Relaxed structures from a DFT study of these cases:
- MoCl5 adsorbed on 4H-SiC(0001), with one OH on each top Si atom
- the reaction O-H* + MoCl5 → O-MoCl4* + HCl on 4H-SiC(0001), with one OH on each top Si atom

They can include metastable forms and reference structures, such as a clean host or a free molecule. Learned potentials proposed many of the starting structures, and made any amorphous part.

A slab (C48Cl5H24MoO12Si48, net moment 1 μB), relaxed in r2SCAN+rVV10 with the first 36 atoms held:
138
Lattice="10.6518 0 0 -5.3259 9.2248 0 0 0 30" pbc="T T F"
H 0 0 6
H 5.326 0 6
H 2.663 1.538 6
H 7.989 1.538 6
H 0 3.075 6
H 5.326 3.075 6
H -2.663 4.613 6
H 2.663 4.613 6
H 0 6.15 6
H 5.326 6.15 6
H -2.663 7.688 6
H 2.663 7.688 6
C 0 0 7.098
C 5.326 0 7.098
C 2.663 1.537 7.098
C 7.989 1.537 7.098
C 0 3.075 7.098
C 5.326 3.075 7.098
C -2.663 4.612 7.098
C 2.663 4.612 7.098
C 0 6.15 7.098
C 5.326 6.15 7.098
C -2.663 7.687 7.098
C 2.663 7.687 7.098
Si 3.551 0 7.729
Si 8.876 0 7.729
Si 0.888 1.537 7.729
Si 6.214 1.537 7.729
Si -1.775 3.075 7.729
Si 3.551 3.075 7.729
Si 0.888 4.612 7.729
Si 6.214 4.612 7.729
Si -1.775 6.15 7.729
Si 3.551 6.15 7.729
Si -4.438 7.687 7.729
Si 0.888 7.687 7.729
C 3.551 0.001 9.617
C 8.877 0.001 9.617
C 0.888 1.536 9.617
C 6.214 1.536 9.617
C -1.775 3.076 9.617
C 3.551 3.076 9.617
C 0.888 4.611 9.617
C 6.214 4.611 9.617
C -1.775 6.151 9.617
C 3.551 6.151 9.617
C -4.438 7.686 9.617
C 0.888 7.686 9.617
Si 2.663 1.539 10.246
Si 7.989 1.539 10.246
Si 0 3.073 10.246
Si 5.326 3.073 10.247
Si -2.663 4.614 10.246
Si 2.663 4.614 10.246
Si 0 6.148 10.246
Si 5.326 6.148 10.246
Si -2.663 7.689 10.246
Si 2.663 7.689 10.246
Si -5.326 9.223 10.246
Si 0 9.223 10.246
C 2.663 1.541 12.129
C 7.989 1.542 12.129
C 0 3.07 12.129
C 5.326 3.07 12.13
C -2.662 4.617 12.13
C 2.664 4.617 12.128
C 0 6.145 12.13
C 5.327 6.145 12.13
C -2.663 7.692 12.13
C 2.664 7.692 12.129
C 0 9.22 12.129
C 5.326 9.22 12.129
Si 1.775 0.006 12.765
Si 7.101 0.006 12.764
Si 4.438 1.531 12.764
Si 9.764 1.531 12.763
Si 1.776 3.082 12.764
Si 7.101 3.081 12.765
Si -0.887 4.606 12.765
Si 4.438 4.606 12.765
Si -3.55 6.155 12.765
Si 1.776 6.156 12.764
Si -0.887 7.681 12.764
Si 4.439 7.68 12.765
C 1.78 0.017 14.657
C 7.107 0.016 14.656
C 4.443 1.52 14.655
C 9.769 1.52 14.653
C 1.781 3.092 14.654
C 7.107 3.092 14.657
C -0.88 4.596 14.658
C 4.443 4.596 14.656
C -3.544 6.166 14.657
C 1.782 6.166 14.655
C -0.882 7.672 14.655
C 4.445 7.67 14.657
Si 2.675 1.558 15.267
Si 8 1.556 15.263
Si 0.012 3.054 15.261
Si 5.337 3.055 15.265
Si -2.649 4.631 15.267
Si 2.675 4.631 15.266
Si 0.014 6.133 15.262
Si 5.339 6.129 15.267
Si -2.65 7.707 15.264
Si 2.676 7.706 15.266
Si -5.315 9.205 15.265
Si 0.012 9.206 15.266
O 2.78 1.634 16.915
O 8.116 1.623 16.91
O 0.111 2.964 16.909
O 5.434 2.981 16.913
O -2.546 4.704 16.916
O 2.776 4.705 16.915
O 0.135 6.074 16.909
O 5.448 6.053 16.915
O -2.541 7.782 16.912
O 2.784 7.78 16.915
O -5.217 9.132 16.915
O 0.118 9.136 16.914
H 1.984 2.002 17.331
H 7.325 1.97 17.349
H -0.652 2.512 17.305
H 4.634 2.614 17.321
H 1.978 5.069 17.331
H 7.304 5.063 17.331
H 4.654 5.686 17.332
H -3.345 8.126 17.332
H 1.981 8.129 17.332
H -0.683 8.781 17.331
H 4.634 8.766 17.322
H -0.677 5.788 17.354
Cl 7.037 3.525 19.835
Cl -1.929 6.124 19.829
Cl -1.022 1.837 19.897
Cl 0.665 4.431 19.883
Mo -1.483 3.989 20.5
Cl -1.51 4.02 22.687

A slab (C48Cl5H24MoO12Si48, net moment 1 μB), relaxed in r2SCAN+rVV10 with the first 36 atoms held:
138
Lattice="10.6518 0 0 -5.3259 9.2248 0 0 0 30" pbc="T T F"
H 0 0 6
H 5.326 0 6
H 2.663 1.538 6
H 7.989 1.538 6
H 0 3.075 6
H 5.326 3.075 6
H -2.663 4.613 6
H 2.663 4.613 6
H 0 6.15 6
H 5.326 6.15 6
H -2.663 7.688 6
H 2.663 7.688 6
C 0 0 7.098
C 5.326 0 7.098
C 2.663 1.537 7.098
C 7.989 1.537 7.098
C 0 3.075 7.098
C 5.326 3.075 7.098
C -2.663 4.612 7.098
C 2.663 4.612 7.098
C 0 6.15 7.098
C 5.326 6.15 7.098
C -2.663 7.687 7.098
C 2.663 7.687 7.098
Si 3.551 0 7.729
Si 8.876 0 7.729
Si 0.888 1.537 7.729
Si 6.214 1.537 7.729
Si -1.775 3.075 7.729
Si 3.551 3.075 7.729
Si 0.888 4.612 7.729
Si 6.214 4.612 7.729
Si -1.775 6.15 7.729
Si 3.551 6.15 7.729
Si -4.438 7.687 7.729
Si 0.888 7.687 7.729
C 3.551 0.001 9.616
C 8.876 0.001 9.616
C 0.888 1.536 9.616
C 6.214 1.536 9.617
C -1.775 3.076 9.617
C 3.551 3.076 9.616
C 0.888 4.611 9.616
C 6.214 4.611 9.617
C -1.775 6.151 9.616
C 3.551 6.151 9.616
C -4.438 7.686 9.617
C 0.888 7.686 9.616
Si 2.663 1.539 10.246
Si 7.989 1.539 10.247
Si 0 3.073 10.247
Si 5.326 3.074 10.247
Si -2.663 4.614 10.247
Si 2.663 4.614 10.246
Si 0 6.148 10.246
Si 5.326 6.148 10.247
Si -2.663 7.689 10.247
Si 2.663 7.689 10.246
Si -5.326 9.224 10.246
Si 0 9.223 10.246
C 2.663 1.542 12.128
C 7.989 1.542 12.129
C 0 3.071 12.13
C 5.327 3.071 12.129
C -2.663 4.617 12.13
C 2.663 4.616 12.128
C 0 6.145 12.128
C 5.326 6.146 12.129
C -2.663 7.691 12.129
C 2.663 7.691 12.128
C 0 9.22 12.128
C 5.326 9.221 12.129
Si 1.776 0.006 12.764
Si 7.101 0.006 12.764
Si 4.438 1.532 12.764
Si 9.764 1.531 12.766
Si 1.775 3.081 12.765
Si 7.102 3.081 12.766
Si -0.888 4.606 12.765
Si 4.438 4.607 12.765
Si -3.551 6.156 12.766
Si 1.775 6.155 12.763
Si -0.888 7.681 12.764
Si 4.439 7.682 12.764
C 1.782 0.017 14.653
C 7.106 0.015 14.654
C 4.444 1.522 14.654
C 9.769 1.521 14.658
C 1.781 3.091 14.655
C 7.107 3.091 14.658
C -0.882 4.596 14.657
C 4.444 4.597 14.656
C -3.545 6.166 14.658
C 1.78 6.165 14.653
C -0.882 7.671 14.655
C 4.445 7.672 14.654
Si 2.676 1.556 15.265
Si 8 1.553 15.268
Si 0.013 3.056 15.266
Si 5.338 3.057 15.266
Si -2.65 4.631 15.268
Si 2.675 4.631 15.267
Si 0.013 6.132 15.264
Si 5.338 6.132 15.268
Si -2.65 7.707 15.267
Si 2.676 7.704 15.259
Si -5.311 9.206 15.264
Si 0.012 9.207 15.264
O 2.784 1.627 16.913
O 8.096 1.621 16.917
O 0.125 2.989 16.913
O 5.445 2.988 16.912
O -2.539 4.701 16.915
O 2.78 4.703 16.914
O 0.123 6.062 16.913
O 5.443 6.064 16.915
O -2.546 7.782 16.914
O 2.788 7.763 16.904
O -5.187 9.132 16.909
O 0.118 9.142 16.909
H 1.98 1.971 17.333
H 7.304 2.002 17.329
H -0.673 2.647 17.344
H 4.652 2.624 17.335
H 7.309 5.041 17.34
H 1.977 5.05 17.333
H -0.679 5.715 17.334
H 4.634 5.732 17.337
H 1.961 8.017 17.343
H -3.347 8.143 17.326
H 4.691 8.749 17.349
H -0.686 8.81 17.339
Cl -0.921 1.763 19.878
Cl 4.313 7.887 19.919
Cl 1.219 8.02 19.853
Cl 6.627 1.891 19.963
Mo 8.139 0.276 20.538
Cl 8.145 0.253 22.725

A slab (C48Cl5H24MoO12Si48, net moment 1 μB), relaxed in r2SCAN+rVV10 with the first 36 atoms held:
138
Lattice="10.6518 0 0 -5.3259 9.2248 0 0 0 30" pbc="T T F"
H 0 0 6
H 5.326 0 6
H 2.663 1.538 6
H 7.989 1.538 6
H 0 3.075 6
H 5.326 3.075 6
H -2.663 4.613 6
H 2.663 4.613 6
H 0 6.15 6
H 5.326 6.15 6
H -2.663 7.688 6
H 2.663 7.688 6
C 0 0 7.098
C 5.326 0 7.098
C 2.663 1.537 7.098
C 7.989 1.537 7.098
C 0 3.075 7.098
C 5.326 3.075 7.098
C -2.663 4.612 7.098
C 2.663 4.612 7.098
C 0 6.15 7.098
C 5.326 6.15 7.098
C -2.663 7.687 7.098
C 2.663 7.687 7.098
Si 3.551 0 7.729
Si 8.876 0 7.729
Si 0.888 1.537 7.729
Si 6.214 1.537 7.729
Si -1.775 3.075 7.729
Si 3.551 3.075 7.729
Si 0.888 4.612 7.729
Si 6.214 4.612 7.729
Si -1.775 6.15 7.729
Si 3.551 6.15 7.729
Si -4.438 7.687 7.729
Si 0.888 7.687 7.729
C 3.551 0.001 9.617
C 8.877 0.001 9.617
C 0.888 1.536 9.617
C 6.214 1.536 9.617
C -1.775 3.076 9.617
C 3.551 3.076 9.617
C 0.888 4.611 9.617
C 6.214 4.611 9.617
C -1.775 6.151 9.617
C 3.551 6.151 9.617
C -4.438 7.686 9.617
C 0.888 7.686 9.617
Si 2.663 1.539 10.246
Si 7.989 1.539 10.246
Si 0 3.073 10.246
Si 5.326 3.073 10.246
Si -2.663 4.614 10.246
Si 2.663 4.614 10.246
Si 0 6.148 10.246
Si 5.326 6.148 10.247
Si -2.663 7.689 10.246
Si 2.664 7.689 10.246
Si -5.326 9.223 10.246
Si 0 9.223 10.246
C 2.663 1.542 12.129
C 7.989 1.542 12.129
C 0.001 3.071 12.129
C 5.326 3.071 12.129
C -2.662 4.617 12.13
C 2.664 4.617 12.128
C 0.001 6.145 12.129
C 5.327 6.145 12.13
C -2.663 7.692 12.129
C 2.664 7.692 12.129
C 0 9.22 12.128
C 5.326 9.22 12.129
Si 1.775 0.007 12.764
Si 7.101 0.006 12.763
Si 4.439 1.531 12.764
Si 9.764 1.531 12.763
Si 1.777 3.081 12.763
Si 7.101 3.082 12.764
Si -0.887 4.606 12.765
Si 4.439 4.606 12.765
Si -3.55 6.156 12.765
Si 1.777 6.156 12.763
Si -0.887 7.682 12.763
Si 4.439 7.681 12.765
C 1.78 0.018 14.656
C 7.106 0.016 14.654
C 4.444 1.52 14.654
C 9.769 1.52 14.654
C 1.782 3.092 14.653
C 7.107 3.092 14.656
C -0.88 4.596 14.658
C 4.444 4.596 14.656
C -3.544 6.166 14.658
C 1.782 6.167 14.654
C -0.882 7.672 14.654
C 4.445 7.67 14.657
Si 2.676 1.558 15.266
Si 7.999 1.556 15.262
Si 0.013 3.053 15.261
Si 5.337 3.055 15.265
Si -2.648 4.63 15.267
Si 2.675 4.632 15.266
Si 0.015 6.133 15.26
Si 5.339 6.129 15.266
Si -2.65 7.708 15.262
Si 2.676 7.706 15.265
Si -5.314 9.205 15.265
Si 0.012 9.206 15.265
O 2.779 1.636 16.914
O 8.107 1.624 16.909
O 0.12 2.965 16.909
O 5.435 2.979 16.912
O -2.548 4.705 16.919
O 2.775 4.707 16.915
O 0.135 6.076 16.907
O 5.449 6.053 16.915
O -2.541 7.785 16.91
O 2.782 7.781 16.914
O -5.216 9.132 16.915
O 0.115 9.134 16.913
H 1.984 2.015 17.324
H 7.313 1.977 17.34
H -0.643 2.527 17.317
H 4.638 2.606 17.321
H 1.978 5.077 17.327
H 7.302 5.072 17.327
H 4.656 5.683 17.333
H -3.343 8.136 17.329
H 1.98 8.135 17.329
H -0.684 8.772 17.326
H 4.637 8.762 17.323
H -0.676 5.787 17.351
Cl -1.943 6.24 19.805
Cl 9.399 1.924 19.902
Cl 6.889 3.732 19.873
Cl 0.569 4.425 19.883
Mo -1.6 4.097 20.502
Cl -1.612 4.147 22.688

A slab (C48Cl5H24MoO12Si48, net moment 1 μB), relaxed in r2SCAN+rVV10 with the first 36 atoms held:
138
Lattice="10.6518 0 0 -5.3259 9.2248 0 0 0 30" pbc="T T F"
H 0 0 6
H 5.326 0 6
H 2.663 1.538 6
H 7.989 1.538 6
H 0 3.075 6
H 5.326 3.075 6
H -2.663 4.613 6
H 2.663 4.613 6
H 0 6.15 6
H 5.326 6.15 6
H -2.663 7.688 6
H 2.663 7.688 6
C 0 0 7.098
C 5.326 0 7.098
C 2.663 1.537 7.098
C 7.989 1.537 7.098
C 0 3.075 7.098
C 5.326 3.075 7.098
C -2.663 4.612 7.098
C 2.663 4.612 7.098
C 0 6.15 7.098
C 5.326 6.15 7.098
C -2.663 7.687 7.098
C 2.663 7.687 7.098
Si 3.551 0 7.729
Si 8.876 0 7.729
Si 0.888 1.537 7.729
Si 6.214 1.537 7.729
Si -1.775 3.075 7.729
Si 3.551 3.075 7.729
Si 0.888 4.612 7.729
Si 6.214 4.612 7.729
Si -1.775 6.15 7.729
Si 3.551 6.15 7.729
Si -4.438 7.687 7.729
Si 0.888 7.687 7.729
C 3.551 0.001 9.617
C 8.877 0.001 9.616
C 0.888 1.536 9.617
C 6.214 1.536 9.616
C -1.775 3.076 9.617
C 3.551 3.076 9.616
C 0.888 4.611 9.617
C 6.214 4.611 9.617
C -1.775 6.151 9.617
C 3.551 6.151 9.616
C -4.438 7.686 9.617
C 0.888 7.686 9.617
Si 2.663 1.539 10.246
Si 7.989 1.539 10.246
Si 0 3.074 10.247
Si 5.326 3.073 10.246
Si -2.663 4.614 10.247
Si 2.663 4.614 10.246
Si 0 6.148 10.247
Si 5.326 6.148 10.247
Si -2.663 7.689 10.247
Si 2.663 7.689 10.246
Si -5.326 9.223 10.246
Si 0 9.223 10.246
C 2.663 1.541 12.129
C 7.989 1.542 12.129
C 0 3.071 12.129
C 5.326 3.071 12.129
C -2.663 4.617 12.13
C 2.663 4.617 12.128
C 0 6.145 12.13
C 5.327 6.146 12.129
C -2.663 7.692 12.13
C 2.663 7.691 12.128
C 0 9.22 12.128
C 5.326 9.22 12.129
Si 1.775 0.006 12.766
Si 7.101 0.006 12.763
Si 4.438 1.531 12.764
Si 9.765 1.532 12.764
Si 1.776 3.081 12.763
Si 7.101 3.081 12.764
Si -0.888 4.606 12.766
Si 4.438 4.607 12.763
Si -3.55 6.156 12.766
Si 1.776 6.156 12.764
Si -0.888 7.681 12.765
Si 4.438 7.681 12.765
C 1.781 0.016 14.659
C 7.106 0.015 14.653
C 4.443 1.521 14.655
C 9.77 1.522 14.655
C 1.782 3.092 14.653
C 7.106 3.091 14.655
C -0.883 4.596 14.66
C 4.443 4.597 14.654
C -3.544 6.165 14.658
C 1.781 6.166 14.654
C -0.882 7.671 14.656
C 4.444 7.672 14.656
Si 2.675 1.558 15.267
Si 8.001 1.555 15.261
Si 0.014 3.056 15.264
Si 5.337 3.057 15.263
Si -2.652 4.628 15.27
Si 2.675 4.632 15.265
Si 0.013 6.132 15.264
Si 5.337 6.131 15.264
Si -2.65 7.706 15.267
Si 2.675 7.706 15.266
Si -5.315 9.206 15.268
Si 0.013 9.207 15.265
O 2.779 1.634 16.915
O 8.109 1.618 16.906
O 0.134 2.983 16.91
O 5.438 2.989 16.909
O -2.566 4.699 16.922
O 2.781 4.704 16.913
O 0.129 6.066 16.91
O 5.444 6.059 16.912
O -2.542 7.776 16.916
O 2.779 7.78 16.913
O -5.215 9.136 16.917
O 0.119 9.137 16.914
H 7.294 1.916 17.339
H 1.982 2.007 17.324
H -0.638 2.588 17.344
H 4.638 2.639 17.33
H 1.981 5.06 17.33
H 7.295 5.105 17.316
H -0.668 5.727 17.345
H 4.657 5.679 17.332
H -3.342 8.128 17.337
H 1.978 8.137 17.328
H -0.68 8.779 17.33
H 4.632 8.786 17.329
Cl -1.027 1.972 19.923
Cl 6.538 2.216 19.892
Cl -0.802 5.064 19.916
Cl 6.753 5.308 19.958
Mo 8.192 3.637 20.555
Cl 8.197 3.617 22.742

A slab (C48Cl5H24MoO12Si48, net moment 1.1 μB), relaxed in r2SCAN+rVV10 with the first 36 atoms held:
138
Lattice="10.6518 0 0 -5.3259 9.2248 0 0 0 30" pbc="T T F"
H 0 0 6
H 5.326 0 6
H 2.663 1.538 6
H 7.989 1.538 6
H 0 3.075 6
H 5.326 3.075 6
H -2.663 4.613 6
H 2.663 4.613 6
H 0 6.15 6
H 5.326 6.15 6
H -2.663 7.688 6
H 2.663 7.688 6
C 0 0 7.098
C 5.326 0 7.098
C 2.663 1.537 7.098
C 7.989 1.537 7.098
C 0 3.075 7.098
C 5.326 3.075 7.098
C -2.663 4.612 7.098
C 2.663 4.612 7.098
C 0 6.15 7.098
C 5.326 6.15 7.098
C -2.663 7.687 7.098
C 2.663 7.687 7.098
Si 3.551 0 7.729
Si 8.876 0 7.729
Si 0.888 1.537 7.729
Si 6.214 1.537 7.729
Si -1.775 3.075 7.729
Si 3.551 3.075 7.729
Si 0.888 4.612 7.729
Si 6.214 4.612 7.729
Si -1.775 6.15 7.729
Si 3.551 6.15 7.729
Si -4.438 7.687 7.729
Si 0.888 7.687 7.729
C 3.55 0.001 9.616
C 8.876 0.001 9.616
C 0.887 1.536 9.616
C 6.213 1.536 9.616
C -1.776 3.076 9.616
C 3.55 3.076 9.616
C 0.887 4.611 9.616
C 6.213 4.611 9.616
C -1.776 6.151 9.616
C 3.551 6.151 9.616
C -4.439 7.686 9.616
C 0.887 7.686 9.616
Si 2.663 1.539 10.247
Si 7.988 1.539 10.247
Si -0.001 3.073 10.247
Si 5.325 3.073 10.247
Si -2.663 4.614 10.247
Si 2.663 4.614 10.246
Si -0.001 6.148 10.247
Si 5.326 6.148 10.247
Si -2.664 7.689 10.247
Si 2.663 7.689 10.247
Si -0.001 9.223 10.247
Si 5.325 9.223 10.247
C 2.663 1.542 12.128
C 7.989 1.542 12.129
C 0 3.071 12.129
C 5.326 3.07 12.129
C -2.663 4.617 12.129
C 2.664 4.617 12.128
C 0 6.145 12.129
C 5.326 6.145 12.129
C -2.663 7.692 12.129
C 2.664 7.692 12.128
C 0 9.22 12.128
C 5.326 9.221 12.129
Si 1.775 0.007 12.765
Si 7.101 0.005 12.765
Si 4.438 1.531 12.766
Si 9.764 1.531 12.766
Si 1.776 3.081 12.765
Si 7.101 3.081 12.765
Si -0.888 4.606 12.766
Si 4.438 4.606 12.766
Si -3.551 6.156 12.766
Si 1.776 6.156 12.764
Si -0.888 7.681 12.765
Si 4.438 7.681 12.766
C 1.78 0.018 14.656
C 7.106 0.015 14.654
C 4.444 1.521 14.656
C 9.769 1.521 14.657
C 1.781 3.092 14.653
C 7.106 3.091 14.654
C -0.883 4.596 14.658
C 4.444 4.596 14.656
C -3.545 6.166 14.657
C 1.782 6.166 14.653
C -0.883 7.671 14.655
C 4.444 7.671 14.656
Si 2.675 1.558 15.268
Si 7.999 1.555 15.264
Si 0.014 3.056 15.265
Si 5.338 3.056 15.267
Si -2.651 4.63 15.268
Si 2.675 4.632 15.268
Si 0.014 6.132 15.264
Si 5.338 6.13 15.268
Si -2.651 7.708 15.264
Si 2.676 7.706 15.266
Si -5.314 9.206 15.268
Si 0.012 9.206 15.267
O 2.781 1.634 16.915
O 8.094 1.623 16.91
O 0.142 2.986 16.908
O 5.448 2.982 16.913
O -2.555 4.7 16.916
O 2.792 4.7 16.913
O 0.143 6.074 16.906
O 5.447 6.056 16.915
O -2.55 7.788 16.912
O 2.789 7.779 16.912
O -5.21 9.13 16.915
O 0.117 9.133 16.914
H 1.989 2.01 17.332
H 7.295 1.987 17.324
H 4.647 2.633 17.335
H 7.294 5.06 17.326
H 4.649 5.698 17.335
H -3.352 8.148 17.324
H 1.983 8.109 17.339
H -0.684 8.779 17.331
H 4.643 8.766 17.329
H -0.644 2.645 17.362
H 1.992 5.027 17.354
H -0.649 5.755 17.364
Cl -1.766 6.375 19.722
Cl 9.035 2.496 19.826
Cl 0.83 4.534 19.897
Mo -1.29 4.48 20.824
Cl 7.167 4.414 21.536
Cl -0.502 4.573 22.892

A slab (C48Cl5H24MoO12Si48, net moment 1 μB), relaxed in r2SCAN+rVV10 with the first 36 atoms held:
138
Lattice="10.6518 0 0 -5.3259 9.2248 0 0 0 30" pbc="T T F"
H 0 0 6
H 5.326 0 6
H 2.663 1.538 6
H 7.989 1.538 6
H 0 3.075 6
H 5.326 3.075 6
H -2.663 4.613 6
H 2.663 4.613 6
H 0 6.15 6
H 5.326 6.15 6
H -2.663 7.688 6
H 2.663 7.688 6
C 0 0 7.098
C 5.326 0 7.098
C 2.663 1.537 7.098
C 7.989 1.537 7.098
C 0 3.075 7.098
C 5.326 3.075 7.098
C -2.663 4.612 7.098
C 2.663 4.612 7.098
C 0 6.15 7.098
C 5.326 6.15 7.098
C -2.663 7.687 7.098
C 2.663 7.687 7.098
Si 3.551 0 7.729
Si 8.876 0 7.729
Si 0.888 1.537 7.729
Si 6.214 1.537 7.729
Si -1.775 3.075 7.729
Si 3.551 3.075 7.729
Si 0.888 4.612 7.729
Si 6.214 4.612 7.729
Si -1.775 6.15 7.729
Si 3.551 6.15 7.729
Si -4.438 7.687 7.729
Si 0.888 7.687 7.729
C 3.551 0.001 9.617
C 8.877 0.001 9.617
C 0.888 1.536 9.617
C 6.214 1.536 9.617
C -1.775 3.076 9.617
C 3.551 3.076 9.617
C 0.888 4.611 9.617
C 6.214 4.611 9.617
C -1.775 6.151 9.617
C 3.551 6.151 9.617
C -4.438 7.686 9.617
C 0.888 7.686 9.617
Si 2.663 1.539 10.246
Si 7.989 1.539 10.247
Si 0 3.073 10.246
Si 5.326 3.073 10.246
Si -2.663 4.614 10.246
Si 2.663 4.614 10.246
Si 0 6.148 10.246
Si 5.326 6.148 10.246
Si -2.663 7.689 10.247
Si 2.663 7.689 10.246
Si -5.326 9.223 10.246
Si 0 9.223 10.247
C 2.664 1.542 12.13
C 7.989 1.542 12.13
C 0.001 3.07 12.129
C 5.327 3.07 12.129
C -2.662 4.617 12.129
C 2.663 4.617 12.128
C 0 6.146 12.129
C 5.326 6.146 12.128
C -2.662 7.692 12.13
C 2.663 7.692 12.129
C 0 9.22 12.13
C 5.327 9.221 12.129
Si 1.776 0.006 12.765
Si 7.101 0.006 12.765
Si 4.439 1.531 12.765
Si 9.765 1.531 12.765
Si 1.776 3.081 12.764
Si 7.102 3.081 12.765
Si -0.886 4.606 12.763
Si 4.438 4.606 12.762
Si -3.55 6.156 12.764
Si 1.776 6.156 12.764
Si -0.887 7.681 12.766
Si 4.438 7.682 12.762
C 1.781 0.016 14.656
C 7.107 0.017 14.657
C 4.445 1.521 14.657
C 9.77 1.521 14.656
C 1.781 3.091 14.655
C 7.107 3.092 14.657
C -0.88 4.595 14.653
C 4.443 4.596 14.652
C -3.545 6.166 14.656
C 1.781 6.167 14.655
C -0.882 7.67 14.659
C 4.443 7.672 14.652
Si 2.675 1.557 15.266
Si 8.002 1.557 15.267
Si 0.013 3.056 15.265
Si 5.338 3.058 15.265
Si -2.648 4.632 15.263
Si 2.676 4.632 15.264
Si 0.013 6.13 15.267
Si 5.337 6.131 15.258
Si -2.651 7.706 15.268
Si 2.676 7.706 15.264
Si -5.313 9.205 15.266
Si 0.013 9.206 15.267
O 2.778 1.629 16.913
O 8.111 1.628 16.914
O 0.119 2.982 16.914
O 5.438 2.988 16.913
O -2.525 4.705 16.909
O 2.784 4.705 16.911
O 0.118 6.052 16.915
O 5.429 6.064 16.905
O -2.553 7.778 16.917
O 2.782 7.778 16.913
O -5.208 9.128 16.914
O 0.119 9.133 16.916
H 1.986 2.006 17.328
H 7.315 1.984 17.34
H -0.682 2.626 17.329
H 4.651 2.601 17.328
H 1.987 5.058 17.335
H 7.355 5.094 17.347
H -0.678 5.678 17.325
H 4.597 5.778 17.316
H -3.356 8.136 17.327
H 1.984 8.142 17.328
H -0.68 8.777 17.334
H 4.648 8.759 17.33
Cl 6.972 6.056 19.849
Cl 3.971 2.874 19.91
Cl 7.076 2.959 19.902
Cl 3.88 5.967 19.897
Mo 5.482 4.466 20.527
Cl 5.508 4.49 22.713

A slab (C48H24O12Si48), relaxed in r2SCAN+rVV10 with the first 36 atoms held:
132
Lattice="10.6518 0 0 -5.3259 9.2248 0 0 0 30" pbc="T T F"
H 0 0 6
H 5.326 0 6
H 2.663 1.538 6
H 7.989 1.538 6
H 0 3.075 6
H 5.326 3.075 6
H -2.663 4.613 6
H 2.663 4.613 6
H 0 6.15 6
H 5.326 6.15 6
H -2.663 7.688 6
H 2.663 7.688 6
C 0 0 7.098
C 5.326 0 7.098
C 2.663 1.537 7.098
C 7.989 1.537 7.098
C 0 3.075 7.098
C 5.326 3.075 7.098
C -2.663 4.612 7.098
C 2.663 4.612 7.098
C 0 6.15 7.098
C 5.326 6.15 7.098
C -2.663 7.687 7.098
C 2.663 7.687 7.098
Si 3.551 0 7.729
Si 8.877 0 7.729
Si 0.888 1.537 7.729
Si 6.214 1.537 7.729
Si -1.775 3.075 7.729
Si 3.551 3.075 7.729
Si 0.888 4.612 7.729
Si 6.213 4.612 7.729
Si -1.775 6.15 7.729
Si 3.551 6.15 7.729
Si -4.438 7.687 7.729
Si 0.888 7.687 7.729
C 3.551 0.001 9.616
C 8.876 0.001 9.617
C 0.888 1.536 9.616
C 6.214 1.536 9.617
C -1.775 3.076 9.616
C 3.551 3.076 9.616
C 0.888 4.611 9.617
C 6.214 4.611 9.616
C -1.775 6.151 9.616
C 3.551 6.151 9.616
C -4.438 7.686 9.616
C 0.888 7.686 9.616
Si 2.663 1.539 10.246
Si 7.989 1.539 10.246
Si 0 3.073 10.246
Si 5.326 3.073 10.246
Si -2.663 4.614 10.246
Si 2.663 4.614 10.246
Si 0 6.148 10.246
Si 5.326 6.148 10.246
Si -2.663 7.689 10.246
Si 2.663 7.689 10.246
Si -5.326 9.223 10.246
Si 0 9.223 10.246
C 2.663 1.542 12.129
C 7.989 1.542 12.129
C 0 3.07 12.129
C 5.326 3.071 12.129
C -2.663 4.617 12.129
C 2.663 4.617 12.129
C 0 6.145 12.129
C 5.326 6.145 12.129
C -2.663 7.692 12.129
C 2.663 7.692 12.129
C 0 9.22 12.129
C 5.326 9.22 12.129
Si 1.775 0.006 12.764
Si 7.101 0.006 12.764
Si 4.438 1.531 12.764
Si 9.764 1.531 12.764
Si 1.776 3.082 12.764
Si 7.101 3.081 12.764
Si -0.888 4.606 12.764
Si 4.438 4.606 12.764
Si -3.551 6.156 12.764
Si 1.775 6.157 12.764
Si -0.887 7.681 12.764
Si 4.438 7.681 12.764
C 1.781 0.017 14.656
C 7.107 0.017 14.656
C 4.444 1.52 14.656
C 9.769 1.521 14.655
C 1.781 3.092 14.655
C 7.106 3.092 14.655
C -0.882 4.595 14.656
C 4.444 4.595 14.656
C -3.545 6.167 14.656
C 1.781 6.167 14.656
C -0.882 7.67 14.656
C 4.444 7.67 14.656
Si 2.675 1.557 15.265
Si 8.001 1.557 15.265
Si 0.012 3.055 15.265
Si 5.338 3.055 15.265
Si -2.651 4.632 15.265
Si 2.675 4.632 15.265
Si 0.012 6.13 15.265
Si 5.338 6.13 15.264
Si -2.651 7.707 15.265
Si 2.675 7.707 15.266
Si -5.314 9.205 15.264
Si 0.012 9.205 15.265
O 2.777 1.634 16.914
O 8.102 1.634 16.914
O 0.116 2.977 16.913
O 5.442 2.979 16.914
O -2.549 4.709 16.913
O 2.778 4.709 16.913
O 0.116 6.054 16.914
O 5.441 6.056 16.913
O -2.546 7.782 16.913
O 2.78 7.783 16.914
O -5.213 9.128 16.913
O 0.115 9.128 16.914
H 1.98 2.004 17.324
H 7.306 2.01 17.322
H -0.68 2.605 17.324
H 4.646 2.609 17.326
H 1.979 5.077 17.324
H 7.305 5.077 17.324
H -0.681 5.686 17.325
H 4.644 5.687 17.325
H -3.344 8.147 17.327
H 1.986 8.157 17.327
H -0.683 8.759 17.325
H 4.643 8.754 17.321
